Relaxed structures: I4/mcm Mo5Si3(101) on P42/mnm MoO2(101)

1 cell of Mo5Si3(101) on 2 of MoO2(101), with [1-1-1] along [1-1-1]; the film is strained by +3.8% and +2.0% in the plane and −2.0% along its normal. The learned potential PET-MAD placed the film on the substrate, for up to three pairs of terminations. DFT then relaxed up to 6 Å on each side of the interface, with the rest of the substrate held and the rest of the film rigid, and the same atoms of each slab alone.

The interface (50 Mo, 40 O and 18 Si atoms), relaxed in r2SCAN+rVV10:
108
Lattice="4.912 5.6079 0 -4.912 5.6079 0 0 0 38.4" pbc="T T F"
O 1.121 1.42 7.572
O -3.574 4.228 7.574
O 1.338 4.228 7.574
O 1.121 7.028 7.572
Mo 2.301 2.648 8.311
Mo -4.751 5.453 8.311
Mo 0.161 5.453 8.311
Mo 2.301 8.256 8.311
O -1.099 3.932 8.77
O -1.356 6.737 8.771
O 3.556 6.737 8.771
O -1.099 9.54 8.77
O 1.376 3.062 9.921
O -3.831 5.865 9.924
O 1.081 5.865 9.924
O 1.376 8.67 9.921
Mo -0.062 4.297 10.481
Mo -2.392 7.101 10.484
Mo 2.52 7.101 10.484
Mo -0.062 9.905 10.481
O -0.988 2.633 11.242
O -1.465 5.438 11.243
O 3.447 5.438 11.243
O -0.988 8.241 11.242
O 0.985 4.268 12.272
O -3.437 7.075 12.271
O 1.475 7.075 12.271
O 0.985 9.876 12.272
Mo 0 2.611 13.016
Mo -2.456 5.415 13.016
Mo 2.456 5.415 13.016
Mo 0 8.219 13.016
O -1.406 3.821 13.562
O -1.048 6.625 13.566
O 3.875 6.62 13.56
O -1.404 9.433 13.556
O 1.029 3.05 14.665
O -3.476 5.856 14.663
O 1.426 5.867 14.678
O 1.008 8.658 14.676
Mo -0.041 1.442 15.21
Mo -2.42 4.256 15.205
Mo 2.537 4.295 15.21
Mo -0.094 7.077 15.214
O -1.548 2.513 15.861
O 4.034 5.322 15.922
O -1.561 8.16 15.895
O -0.928 5.34 15.976
O -3.346 4.279 17.047
O 1.54 4.313 17.013
O 0.875 1.419 17.067
O 0.796 7.074 17.103
Mo 2.277 2.608 17.816
Mo 0.039 5.216 17.843
Mo 2.43 8.101 17.751
Mo 0.176 10.921 17.98
O -1.006 3.664 18.146
O 3.398 6.388 18.164
O -1.409 6.634 18.216
O -0.924 9.229 18.273
Mo 0.345 7.56 19.091
Si 2.691 6.492 19.785
Si 0.928 2.989 19.935
Mo -2.49 6.575 19.901
Mo -1.583 3.466 20.069
Mo 3.424 3.911 20.224
Si 0.995 10.065 20.374
Mo 0.51 5.362 20.82
Mo -0.187 1.043 21.403
Si -0.718 7.46 21.69
Mo -2.324 5.425 22.141
Si 2.634 5.438 22.148
Mo 1.779 7.96 22.081
Mo 1.875 2.832 22.334
Si -0.639 3.316 22.518
Mo -0.064 9.682 22.855
Mo 0.411 5.495 23.589
Si -3.958 6.3 23.915
Mo 3.401 6.837 24.181
Mo -2.289 4.249 24.283
Si 2.637 4.259 24.293
Mo -1.523 7.252 24.366
Si 0.947 7.781 24.633
Mo 0.413 2.974 25.021
Mo -0.074 9.971 25.686
Si -0.607 5.168 26.069
Mo 1.886 5.68 26.319
Mo -2.272 3.083 26.419
Si 2.609 3.057 26.4
Mo -3.048 6.098 26.516
Si -0.618 1.021 26.795
Mo -0.069 7.453 27.165
Mo 0.431 3.169 27.858
Si 0.946 9.608 28.195
Mo 3.353 4.501 28.366
Si -2.288 7.467 28.532
Mo 2.645 7.528 28.633
Mo -1.554 4.956 28.663
Si 1.002 5.528 28.727
Mo 0.428 0.653 29.371
Mo -0.129 7.645 29.927
Mo 1.935 3.377 30.355
Si -0.648 2.644 30.556
Mo -2.939 3.917 30.574
Mo 2.515 6.226 30.673
Si -2.326 6.439 30.84
Si -0.62 9.996 30.833
Mo -0.151 5.091 30.882

The strained slab of I4/mcm Mo5Si3(101) alone (30 Mo and 18 Si atoms), relaxed in r2SCAN+rVV10:
48
Lattice="4.912 5.6079 0 -4.912 5.6079 0 0 0 25.6" pbc="T T F"
Mo 0.348 7.626 7.186
Si 0.96 2.791 7.287
Si 2.623 6.428 7.289
Mo -2.137 6.564 7.406
Mo -1.59 3.379 7.564
Si 0.938 10.054 7.66
Mo 3.287 3.868 7.777
Mo 0.447 5.171 8.216
Mo -0.101 0.922 8.808
Si -0.715 7.308 9.401
Mo -2.334 5.302 9.476
Mo 1.816 7.92 9.45
Si 2.618 5.394 9.594
Mo 1.873 2.733 9.754
Si -0.632 3.244 9.942
Mo -0.073 9.62 10.312
Mo 0.401 5.389 11.013
Si -3.952 6.217 11.318
Mo 3.42 6.748 11.627
Mo -2.305 4.164 11.717
Si 2.63 4.176 11.725
Mo -1.564 7.145 11.86
Si 0.933 7.694 12.07
Mo 0.399 2.887 12.458
Mo -0.088 9.884 13.123
Si -0.62 5.081 13.506
Si 2.595 2.97 13.837
Mo 1.873 5.593 13.756
Mo -2.286 2.996 13.856
Mo -3.062 6.011 13.953
Si -0.632 0.934 14.232
Mo -0.083 7.366 14.601
Mo 0.418 3.082 15.295
Si 0.932 9.521 15.631
Mo 3.339 4.414 15.803
Si -2.301 7.38 15.968
Mo -1.568 4.869 16.1
Mo 2.631 7.441 16.07
Si 0.988 5.441 16.163
Mo 0.414 0.566 16.808
Mo -0.143 7.558 17.364
Mo 1.921 3.29 17.792
Si -0.662 2.557 17.993
Mo -2.952 3.83 18.011
Mo 2.501 6.139 18.11
Mo -0.165 5.004 18.319
Si -2.34 6.352 18.277
Si -0.634 9.909 18.27

The interface (50 Mo, 40 O and 18 Si atoms), relaxed in r2SCAN+rVV10:
108
Lattice="4.912 5.6079 0 -4.912 5.6079 0 0 0 38.4" pbc="T T F"
O 1.121 1.42 7.482
O -3.574 4.228 7.484
O 1.338 4.228 7.484
O 1.121 7.028 7.482
Mo 2.301 2.648 8.221
Mo -4.751 5.453 8.221
Mo 0.161 5.453 8.221
Mo 2.301 8.256 8.221
O -1.099 3.932 8.68
O -1.356 6.737 8.681
O 3.556 6.737 8.681
O -1.099 9.54 8.68
O 1.376 3.062 9.832
O -3.831 5.865 9.834
O 1.081 5.865 9.834
O 1.376 8.67 9.832
Mo -0.062 4.297 10.391
Mo -2.392 7.101 10.394
Mo 2.52 7.101 10.394
Mo -0.062 9.905 10.391
O -0.988 2.633 11.152
O -1.465 5.438 11.153
O 3.447 5.438 11.153
O -0.988 8.241 11.152
O 0.985 4.268 12.182
O -3.437 7.075 12.181
O 1.475 7.075 12.181
O 0.985 9.876 12.182
Mo 0 2.611 12.926
Mo -2.456 5.415 12.926
Mo 2.456 5.415 12.926
Mo 0 8.219 12.926
O -1.411 3.823 13.487
O -1.04 6.619 13.468
O 3.851 6.641 13.488
O -1.391 9.439 13.468
O 1.047 3.051 14.571
O 1.447 5.85 14.595
O -3.505 5.871 14.555
O 1.026 8.659 14.582
Mo -0.071 1.489 15.133
Mo 2.544 4.247 15.115
Mo -2.44 4.289 15.127
Mo -0.052 7.06 15.099
O -0.85 5.281 15.849
O -1.514 8.127 15.809
O -1.55 2.603 15.864
O 4.009 5.372 15.884
O 0.89 1.438 16.899
O 1.696 4.191 16.949
O -3.447 4.383 16.973
O 0.844 7.066 16.987
Mo 0.182 5.13 17.658
Mo 2.303 8.307 17.75
Mo -2.525 8.013 17.805
Mo -0.041 11.08 17.822
O 3.361 6.654 18.043
O -1.583 6.109 18.127
O -0.944 9.286 18.157
O -0.863 3.579 18.313
Mo -0.061 7.401 18.851
Mo 0.64 2.795 19.581
Mo -1.346 4.932 19.89
Mo 2.96 7.04 19.972
Si 1.328 9.168 20.045
Mo -1.27 9.648 20.169
Si -2.187 7.264 20.268
Si 1.215 5.138 20.389
Mo -4.213 5.853 20.926
Mo 0.168 7.219 21.628
Si -0.468 2.356 21.956
Mo 2.024 3.017 22.234
Si -2.042 5.992 22.292
Mo 2.834 5.957 22.253
Mo -2.724 3.425 22.421
Si -0.37 9.516 22.639
Mo 0.115 4.7 22.938
Mo -4.283 6.094 23.726
Si 1.21 6.891 24.06
Mo -1.286 7.424 24.313
Si -2.061 4.836 24.422
Mo 2.859 4.834 24.423
Mo -1.317 2.253 24.526
Si 1.177 2.765 24.772
Mo 0.643 9.174 25.16
Mo 0.157 4.955 25.826
Si 4.536 5.76 26.208
Si -2.06 3.651 26.529
Mo -2.799 6.273 26.462
Mo 2.862 3.679 26.553
Mo 2.108 6.685 26.655
Si -0.376 7.232 26.901
Mo 0.17 2.439 27.312
Mo 0.671 9.409 27.961
Si 1.185 4.619 28.348
Mo -1.321 5.098 28.487
Si -2.074 2.45 28.652
Mo -2.011 8.092 28.731
Mo 3.596 5.54 28.793
Si -3.709 6.088 29.071
Mo 0.633 6.917 29.487
Mo 0.094 2.666 29.941
Mo -2.63 4.004 30.466
Si -0.315 9.106 30.487
Mo 2.231 4.481 30.675
Mo -1.962 6.869 30.756
Si 2.863 7.012 30.874
Si -0.289 4.978 30.953

The strained slab of I4/mcm Mo5Si3(101) alone (30 Mo and 18 Si atoms), relaxed in r2SCAN+rVV10:
48
Lattice="4.912 5.6079 0 -4.912 5.6079 0 0 0 25.6" pbc="T T F"
Mo 0.125 7.299 6.974
Si -2.261 7.203 7.574
Si 1.325 9.431 7.553
Mo 0.593 3.039 7.704
Mo 2.927 7.496 7.846
Si 1.4 5.376 7.938
Mo -1.289 9.642 7.949
Mo -1.194 4.832 8.106
Mo -4.244 6.006 8.663
Mo 0.176 7.412 9.355
Si -0.449 2.474 9.846
Mo 2.175 3.069 9.865
Mo 2.834 6.121 9.939
Si -2.058 6.143 10.003
Mo -2.786 3.541 10.162
Si -0.365 9.719 10.362
Mo 0.168 4.836 10.65
Mo -4.249 6.179 11.469
Si 1.233 6.957 11.818
Mo -1.274 7.484 12.064
Si -2.045 4.93 12.152
Mo 2.875 4.928 12.154
Mo -1.301 2.347 12.257
Si 1.193 2.859 12.503
Mo 0.659 9.268 12.891
Mo 0.173 5.049 13.556
Si 4.552 5.854 13.939
Mo -2.782 6.367 14.193
Si -2.044 3.745 14.26
Mo 2.878 3.773 14.284
Mo 2.124 6.78 14.386
Si -0.36 7.326 14.632
Mo 0.186 2.534 15.043
Mo 0.687 9.503 15.692
Si 1.201 4.713 16.079
Mo -1.305 5.192 16.218
Si -2.058 2.544 16.383
Mo 3.612 5.634 16.524
Mo -1.995 8.186 16.462
Si -3.693 6.182 16.802
Mo 0.65 7.011 17.218
Mo 0.11 2.76 17.672
Mo -2.614 4.099 18.197
Si -0.299 9.2 18.218
Mo 2.248 4.575 18.406
Mo -1.946 6.963 18.487
Si 2.879 7.107 18.604
Si -0.273 5.072 18.683

The interface (50 Mo, 40 O and 18 Si atoms), relaxed in r2SCAN+rVV10:
108
Lattice="4.912 5.6079 0 -4.912 5.6079 0 0 0 38.4" pbc="T T F"
O 1.121 1.42 7.218
O -3.574 4.228 7.219
O 1.338 4.228 7.219
O 1.121 7.028 7.218
Mo 2.301 2.648 7.956
Mo -4.751 5.453 7.956
Mo 0.161 5.453 7.956
Mo 2.301 8.256 7.956
O -1.099 3.932 8.415
O -1.356 6.737 8.416
O 3.556 6.737 8.416
O -1.099 9.54 8.415
O 1.376 3.062 9.567
O -3.831 5.865 9.569
O 1.081 5.865 9.569
O 1.376 8.67 9.567
Mo -0.062 4.297 10.126
Mo -2.392 7.101 10.129
Mo 2.52 7.101 10.129
Mo -0.062 9.905 10.126
O -0.988 2.633 10.887
O -1.465 5.438 10.888
O 3.447 5.438 10.888
O -0.988 8.241 10.887
O 0.985 4.268 11.917
O -3.437 7.075 11.916
O 1.475 7.075 11.916
O 0.985 9.876 11.917
Mo 0 2.611 12.662
Mo -2.456 5.415 12.662
Mo 2.456 5.415 12.662
Mo 0 8.219 12.662
O -1.426 3.816 13.209
O -1.049 6.624 13.19
O 3.86 6.625 13.216
O -1.408 9.434 13.215
O 1.019 3.052 14.322
O -3.493 5.852 14.29
O 1.426 5.854 14.314
O 1.011 8.647 14.32
Mo -0.04 1.446 14.864
Mo -2.402 4.286 14.863
Mo 2.517 4.283 14.873
Mo -0.071 7.045 14.853
O -0.973 5.346 15.457
O -1.549 8.136 15.502
O -1.577 2.514 15.566
O 4.034 5.321 15.594
O 0.89 1.419 16.694
O -3.404 4.271 16.705
O 1.542 4.29 16.708
O 0.876 7.009 16.747
Mo 2.349 8.17 17.333
Mo -2.509 8.089 17.396
Mo 0.059 10.924 17.601
O -0.964 3.727 17.691
Mo 0.148 5.294 17.676
O -1.428 6.44 17.685
O 3.368 6.483 17.721
O -1.016 9.309 17.776
Si 2.89 6.468 19.386
Si 1.127 2.869 19.546
Mo -2.207 6.553 19.487
Mo -1.364 3.432 19.617
Mo -1.282 9.487 19.714
Si -3.673 4.404 19.92
Mo 0.791 5.309 20.218
Mo 0.081 0.928 20.911
Si -0.441 7.348 21.238
Mo 2.06 7.848 21.604
Mo -2.04 5.309 21.696
Si 2.874 5.333 21.691
Mo 2.157 2.769 21.89
Si -0.358 3.22 22.056
Mo 0.186 9.584 22.357
Mo 0.688 5.383 23.186
Si -3.695 6.206 23.435
Mo 3.668 6.724 23.7
Mo -2.035 4.15 23.822
Si 2.902 4.159 23.843
Mo -1.261 7.176 23.903
Si 1.246 7.685 24.171
Mo 0.666 2.858 24.562
Mo 0.179 9.854 25.227
Si -0.354 5.052 25.61
Mo 2.139 5.564 25.86
Mo -2.032 2.979 25.96
Si -2.028 8.586 25.961
Mo -2.78 5.999 26.064
Si -0.388 0.926 26.263
Mo 0.182 7.328 26.697
Mo 0.677 3.047 27.34
Si 1.208 9.463 27.745
Mo 3.604 4.407 27.945
Si -2.023 7.393 28.091
Mo 2.885 7.383 28.148
Mo -1.319 4.849 28.227
Si 1.226 5.372 28.323
Mo -4.262 6.166 28.791
Mo 0.171 7.521 29.464
Mo 2.076 3.27 29.942
Si -0.495 2.715 29.977
Mo -2.761 3.917 30.179
Mo 2.865 6.103 30.25
Si -1.972 6.381 30.421
Si -0.432 9.758 30.537
Mo 0.204 5.059 30.575
Mo 0.573 0.743 31.197

The strained slab of I4/mcm Mo5Si3(101) alone (30 Mo and 18 Si atoms), relaxed in r2SCAN+rVV10:
48
Lattice="4.912 5.6079 0 -4.912 5.6079 0 0 0 25.6" pbc="T T F"
Si 1.05 2.794 6.897
Si 2.811 6.379 6.994
Mo -2.143 6.542 7.089
Mo -1.433 3.294 7.199
Mo -1.5 9.369 7.399
Si 1.066 9.828 7.35
Mo 0.742 5.081 7.933
Mo 0.161 0.833 8.397
Si -0.422 7.241 8.761
Mo -2.134 5.245 9.059
Mo 2.072 7.816 9.08
Si 2.872 5.302 9.207
Mo 2.096 2.642 9.374
Si -0.402 3.137 9.529
Mo 0.113 9.498 9.852
Mo 0.618 5.305 10.593
Si -3.728 6.102 10.937
Mo 3.64 6.639 11.204
Mo -2.073 4.064 11.299
Si 2.839 4.072 11.332
Mo -1.316 7.075 11.395
Si 1.192 7.608 11.659
Mo 0.616 2.784 12.047
Mo 0.13 9.78 12.712
Si -0.403 4.977 13.095
Mo 2.09 5.489 13.345
Mo -2.081 2.904 13.445
Si -2.078 8.512 13.446
Mo -2.829 5.924 13.549
Si -0.437 0.851 13.748
Mo 0.133 7.253 14.182
Mo 0.627 2.972 14.825
Si 1.159 9.388 15.23
Mo 3.554 4.332 15.43
Si -2.073 7.319 15.576
Mo 2.835 7.308 15.633
Mo -1.369 4.775 15.712
Si 1.176 5.297 15.808
Mo -4.311 6.091 16.276
Mo 0.121 7.447 16.949
Mo 2.026 3.196 17.427
Si -0.545 2.64 17.463
Mo -2.81 3.843 17.664
Mo 2.815 6.028 17.735
Si -2.021 6.307 17.906
Si -0.481 9.683 18.022
Mo 0.154 4.984 18.06
Mo 0.523 0.668 18.682
